Relaxed structures: Fd-3m Lu2Ti2O7(110) on Fm-3m Rb2PtCl6(110)

1 cell of Lu2Ti2O7(110) on 1 of Rb2PtCl6(110), with [1-10] along [1-10]; the film is strained by −1.0% and −1.0% in the plane and +1.0% along its normal. The learned potential PET-MAD placed the film on the substrate, for up to three pairs of terminations. DFT then relaxed up to 6 Å on each side of the interface, with the rest of the substrate held and the rest of the film rigid, and the same atoms of each slab alone.

The interface (36 Cl, 24 Lu, 84 O, 6 Pt, 12 Rb and 24 Ti atoms), relaxed in r2SCAN+rVV10:
186
Lattice="6.9548 0 0 0 9.8356 0 0 0 56" pbc="T T F"
Cl 1.808 4.913 6.745
Cl 5.142 4.918 6.739
Cl 3.479 2.581 8.371
Pt 3.477 4.92 8.366
Cl 3.475 7.259 8.364
Rb 0.002 2.614 8.472
Rb 0.001 7.222 8.474
Cl 1.841 4.918 10.048
Cl 5.117 4.92 10.044
Cl 1.637 0 10.158
Cl 5.317 9.834 10.16
Pt 0 0.002 11.831
Cl 0 2.335 11.846
Rb 3.478 2.467 11.848
Rb 3.479 7.368 11.846
Cl 0.001 7.504 11.849
Cl 1.65 0 13.486
Cl 5.305 0 13.486
Cl 1.828 4.918 13.664
Cl 5.127 4.918 13.664
Rb 0 2.459 15.314
Cl 3.477 2.585 15.314
Pt 3.477 4.918 15.314
Cl 3.477 7.251 15.314
Rb 0 7.377 15.314
Cl 1.828 4.918 16.963
Cl 5.127 4.918 16.963
Cl 1.65 0 17.142
Cl 5.305 0 17.142
Pt 0 0 18.791
Cl 0 2.333 18.791
Rb 3.477 2.459 18.791
Rb 3.477 7.377 18.791
Cl 0 7.503 18.791
Cl 1.65 0 20.441
Cl 5.305 0 20.441
Cl 1.828 4.918 20.619
Cl 5.127 4.918 20.619
Rb 0 2.469 22.206
Cl 3.477 2.582 22.241
Pt 3.477 4.914 22.273
Cl 3.477 7.244 22.276
Rb -0.001 7.367 22.283
Cl 1.845 4.909 23.941
Cl 5.11 4.91 23.941
Cl 1.628 0.007 24.033
Cl 5.323 0.007 24.033
Rb 3.475 2.18 25.591
Cl 6.952 2.434 25.59
Pt 6.953 0.047 25.718
Cl 6.953 7.587 25.724
Rb 3.475 7.481 25.766
Cl 1.667 0.024 27.334
Cl 5.283 0.024 27.333
O 1.935 5.689 27.58
O 5.013 5.688 27.58
Lu 6.951 4.143 27.86
Ti 3.474 4.682 27.927
O 2.111 3.184 28.054
O 4.837 3.184 28.055
O 6.951 2.261 29.076
O 3.474 1.094 29.413
Ti 1.813 1.993 29.473
Ti 5.135 1.993 29.473
O 3.474 7.879 29.53
O 6.951 8.112 29.459
O 3.474 5.156 29.634
O 6.951 5.294 29.59
Lu 1.727 6.713 29.605
Lu 5.221 6.713 29.605
O 1.456 0.583 30.857
O 5.492 0.583 30.859
O 1.913 3.099 30.938
O 5.035 3.099 30.938
Ti 6.952 9.149 30.987
Lu 3.474 9.321 31.022
Ti 3.474 4.306 31.427
Lu 6.951 4.424 31.49
O 2.033 5.505 31.64
O 4.914 5.506 31.641
O 1.444 7.988 31.591
O 5.504 7.988 31.591
O 6.952 0.193 33.023
O 3.474 0.535 32.992
Lu 1.676 1.702 33.038
Lu 5.274 1.699 33.035
O 3.473 3.39 33.022
O 6.951 3.034 33.092
O 6.951 5.925 33.081
Ti 1.738 6.838 33.066
Ti 5.21 6.84 33.067
O 3.473 7.533 33.113
O 2.013 5.546 34.535
O 4.936 5.547 34.535
O 1.458 7.994 34.536
O 5.487 7.998 34.535
Ti 3.474 4.312 34.818
Lu 6.95 4.316 34.819
Lu 3.473 9.227 34.82
Ti 6.953 9.229 34.822
O 1.459 0.628 35.106
O 5.492 0.628 35.107
O 2.006 3.082 35.105
O 4.936 3.078 35.105
O 3.474 1.061 36.593
Ti 1.734 1.855 36.594
Ti 5.214 1.853 36.594
O 6.952 2.648 36.597
O 3.475 5.095 36.595
O 6.95 5.525 36.596
Lu 1.737 6.767 36.596
Lu 5.212 6.773 36.596
O 3.474 8.017 36.595
O 6.951 8.443 36.595
O 1.459 0.63 38.084
O 5.491 0.628 38.084
O 2.009 3.08 38.084
O 4.935 3.076 38.085
Ti 3.476 4.311 38.371
Lu 6.95 4.31 38.37
Lu 3.473 9.234 38.368
Ti 6.952 9.229 38.367
O 2.015 5.545 38.656
O 4.936 5.546 38.656
O 1.459 7.996 38.654
O 5.484 7.999 38.654
O 6.953 0.177 40.145
O 3.472 0.607 40.145
Lu 5.214 1.849 40.145
Lu 1.735 1.855 40.145
O 6.952 3.099 40.144
O 3.474 3.525 40.144
O 6.951 5.979 40.142
Ti 1.737 6.771 40.143
Ti 5.212 6.773 40.143
O 3.474 7.566 40.146
O 2.013 5.546 41.633
O 4.936 5.547 41.633
O 1.458 7.994 41.634
O 5.487 7.998 41.633
Ti 3.474 4.312 41.917
Lu 6.95 4.316 41.917
Lu 3.473 9.227 41.919
Ti 6.953 9.229 41.92
O 1.459 0.628 42.205
O 5.492 0.628 42.206
O 2.006 3.082 42.203
O 4.936 3.078 42.203
O 3.475 1.029 43.657
Ti 1.734 1.929 43.682
Ti 5.222 1.927 43.683
O 6.953 2.622 43.665
O 3.473 5.094 43.727
Lu 1.791 6.618 43.72
Lu 5.156 6.621 43.72
O 3.473 7.955 43.657
O 6.948 8.319 43.747
O 6.95 5.443 43.769
O 1.415 0.582 45.097
O 5.532 0.581 45.101
O 2.062 3.039 45.177
O 4.882 3.038 45.174
Lu 3.475 9.368 45.239
Ti 6.953 9.229 45.354
Ti 3.476 4.222 45.803
Lu -0.001 4.391 45.752
O 1.58 8.014 45.847
O 5.362 8.015 45.846
O 2.012 5.48 45.908
O 4.939 5.479 45.909
O 6.953 0.189 47.184
O 3.471 0.364 47.161
Lu 1.736 1.791 47.228
Lu 5.211 1.788 47.228
O 6.95 2.962 47.265
Ti 1.657 6.902 47.294
Ti 5.29 6.902 47.294
O 3.474 3.243 47.375
O 6.952 5.997 47.413
O 3.475 6.957 47.8
O 1.37 8.045 48.737
O 5.582 8.043 48.736
Lu 3.474 9.098 48.892
Ti 6.953 9.547 48.913
O 1.59 0.691 49.213
O 5.359 0.687 49.21

The strained slab of Fd-3m Lu2Ti2O7(110) alone (24 Lu, 84 O and 24 Ti atoms), relaxed in r2SCAN+rVV10:
132
Lattice="6.9548 0 0 0 9.8356 0 0 0 35.84" pbc="T T F"
O 1.877 5.616 7.153
O 5.067 5.615 7.153
Ti 3.472 4.644 7.415
Lu 6.95 4.167 7.458
O 2.08 3.148 7.612
O 4.865 3.149 7.612
O 6.95 2.071 8.532
O 3.473 1.082 8.935
Ti 1.813 1.988 9.041
Ti 5.132 1.988 9.04
O 6.95 8.123 8.955
O 3.472 5.11 9.147
Lu 1.737 6.686 9.127
Lu 5.207 6.686 9.127
O 3.472 7.85 9.115
O 6.949 5.271 9.169
O 1.47 0.563 10.421
O 5.475 0.564 10.422
O 1.874 3.103 10.491
O 5.071 3.103 10.49
Ti 6.95 9.136 10.508
Lu 3.473 9.312 10.578
Ti 3.473 4.312 10.961
Lu 6.95 4.438 11.078
O 1.41 7.965 11.132
O 5.534 7.965 11.131
O 2.044 5.507 11.191
O 4.9 5.507 11.191
O 3.473 0.537 12.548
O 6.951 0.193 12.577
Lu 1.672 1.696 12.589
Lu 5.274 1.693 12.588
O 3.472 3.391 12.557
O 6.95 5.931 12.643
Ti 1.739 6.846 12.614
Ti 5.207 6.848 12.615
O 3.472 7.559 12.64
O 6.949 3.032 12.656
O 2.012 5.549 14.086
O 4.935 5.55 14.086
O 1.457 7.997 14.087
O 5.485 8.001 14.085
Ti 3.473 4.314 14.369
Lu 6.949 4.319 14.369
Lu 3.472 9.23 14.371
Ti 6.952 9.231 14.373
O 1.457 0.631 14.657
O 5.491 0.63 14.658
O 2.005 3.084 14.656
O 4.935 3.081 14.655
O 3.472 1.063 16.143
Ti 1.733 1.858 16.145
Ti 5.213 1.855 16.145
O 6.95 2.651 16.148
O 3.474 5.097 16.146
O 6.949 5.528 16.147
Lu 1.736 6.77 16.146
Lu 5.211 6.775 16.146
O 3.473 8.019 16.146
O 6.95 8.445 16.145
O 1.458 0.632 17.635
O 5.489 0.631 17.635
O 2.008 3.083 17.634
O 4.934 3.079 17.636
Ti 3.474 4.314 17.922
Lu 6.949 4.312 17.92
Lu 3.471 9.236 17.918
Ti 6.95 9.232 17.918
O 2.014 5.548 18.207
O 4.935 5.549 18.206
O 1.458 7.998 18.204
O 5.483 8.002 18.205
O 6.951 0.179 19.695
O 3.471 0.61 19.696
Lu 1.734 1.857 19.695
Lu 5.213 1.852 19.695
O 6.95 3.102 19.695
O 3.472 3.527 19.694
O 6.95 5.981 19.692
Ti 1.735 6.773 19.694
Ti 5.21 6.776 19.694
O 3.473 7.569 19.697
O 2.012 5.549 21.184
O 4.935 5.55 21.184
O 1.457 7.997 21.185
O 5.485 8.001 21.183
Ti 3.473 4.314 21.467
Lu 6.949 4.319 21.467
Lu 3.472 9.23 21.469
Ti 6.952 9.231 21.471
O 1.457 0.631 21.755
O 5.491 0.63 21.756
O 2.005 3.084 21.754
O 4.935 3.081 21.753
O 3.473 1.032 23.207
Ti 1.732 1.931 23.233
Ti 5.221 1.93 23.234
O 6.952 2.625 23.216
O 3.471 7.958 23.207
O 3.472 5.097 23.278
O 6.949 5.446 23.32
Lu 1.79 6.62 23.271
Lu 5.155 6.624 23.271
O 6.947 8.321 23.298
O 1.414 0.584 24.648
O 5.53 0.583 24.652
O 2.061 3.042 24.727
O 4.88 3.041 24.724
Lu 3.474 9.371 24.789
Ti 6.952 9.232 24.904
Lu 6.953 4.394 25.302
Ti 3.475 4.224 25.354
O 1.579 8.017 25.397
O 5.361 8.018 25.396
O 2.011 5.482 25.459
O 4.937 5.481 25.46
O 6.952 0.192 26.735
O 3.469 0.367 26.712
Lu 1.735 1.794 26.778
Lu 5.209 1.79 26.779
O 6.949 2.965 26.815
Ti 1.656 6.904 26.845
Ti 5.289 6.905 26.845
O 3.473 3.245 26.926
O 6.951 6 26.963
O 3.474 6.96 27.35
O 1.369 8.047 28.287
O 5.581 8.046 28.286
Lu 3.472 9.101 28.442
Ti 6.952 9.55 28.464
O 1.588 0.694 28.764
O 5.358 0.689 28.761
